Relaxed point defects in Ru2Ge3 (P-4c2)

Each is one defect in a periodic cell, named by the atoms that it adds and removes. Nearby atoms may have rearranged, and its site needn't be the most stable one. Unless it was free, the lattice is the bulk crystal's, which may come from another functional.

One interstitial Cd atom (CdGe48Ru32), relaxed in r2SCAN with the lattice free:
81
Lattice="11.5258 0.0469 -0.0367 0.0468 11.5411 -0.0137 5.7565 5.7827 9.2628" pbc="T T T"
Ru 8.658 8.673 -0.005
Ge 4.83 0.777 0.086
Ge 1.18 10.569 0.215
Ge 9.971 0.925 0.679
Ge 7.447 10.706 0.715
Ge 1.747 4.795 0.903
Ge 7.578 4.886 0.923
Ge 4.018 6.686 0.903
Ge 9.841 6.681 0.877
Ru 5.806 2.913 1.122
Ru 11.579 2.925 1.054
Ru 11.528 8.656 1.072
Ru 5.758 8.668 1.163
Cd 2.509 0.918 1.271
Ge 7.729 1.872 2.214
Ge 3.805 9.82 2.155
Ru 5.793 11.553 2.208
Ge 3.811 3.772 2.271
Ru 5.78 5.779 2.258
Ru 11.556 5.794 2.294
Ge 7.666 7.685 2.294
Ge 9.683 9.677 2.282
Ru 11.547 11.564 2.265
Ge 9.818 3.806 2.44
Ge 1.869 7.741 2.379
Ge 12.706 2.118 3.101
Ru 2.915 5.771 3.416
Ru 8.653 5.756 3.404
Ru 8.637 11.535 3.462
Ge 6.643 4.06 3.697
Ge 4.907 7.511 3.689
Ge 6.651 9.853 3.685
Ru 2.907 11.532 3.661
Ge 4.851 13.215 3.694
Ge 12.455 9.983 3.827
Ge 10.686 7.364 3.863
Ge 12.364 4.623 4.248
Ge 10.606 12.791 4.237
Ru 8.675 8.666 4.539
Ru 14.437 8.697 4.608
Ru 8.707 14.412 4.578
Ru 14.424 14.484 4.675
Ge 4.299 4.925 5.257
Ge 4.325 10.616 5.317
Ge 7.268 12.442 5.265
Ge 7.411 6.635 5.378
Ge 9.709 4.939 5.538
Ge 9.815 10.591 5.534
Ge 13.377 6.702 5.566
Ru 5.815 8.626 5.718
Ru 11.587 8.653 5.748
Ge 13.405 12.421 5.657
Ru 5.775 14.448 5.687
Ru 11.558 14.486 5.817
Ge 9.613 7.797 6.849
Ge 13.497 9.766 6.827
Ru 11.525 5.788 6.941
Ge 15.493 7.746 6.941
Ge 7.635 9.743 6.899
Ru 5.796 11.544 6.942
Ru 11.538 11.609 6.892
Ge 9.604 13.43 6.903
Ge 15.523 13.419 6.927
Ge 7.675 15.325 6.89
Ru 5.801 5.766 6.977
Ge 13.508 15.394 6.963
Ru 8.678 5.777 7.881
Ru 14.389 5.838 8.025
Ru 8.68 11.575 8.121
Ru 14.409 11.594 8.111
Ge 6.645 7.635 8.247
Ge 12.497 7.718 8.162
Ge 16.323 15.589 8.226
Ge 10.739 15.461 8.262
Ge 16.424 10.111 8.564
Ge 10.724 10.187 8.646
Ge 6.681 12.974 8.643
Ge 12.404 13.073 8.604
Ru 8.743 8.756 9.014
Ru 14.462 8.696 9.209
Ru 8.64 14.468 9.203
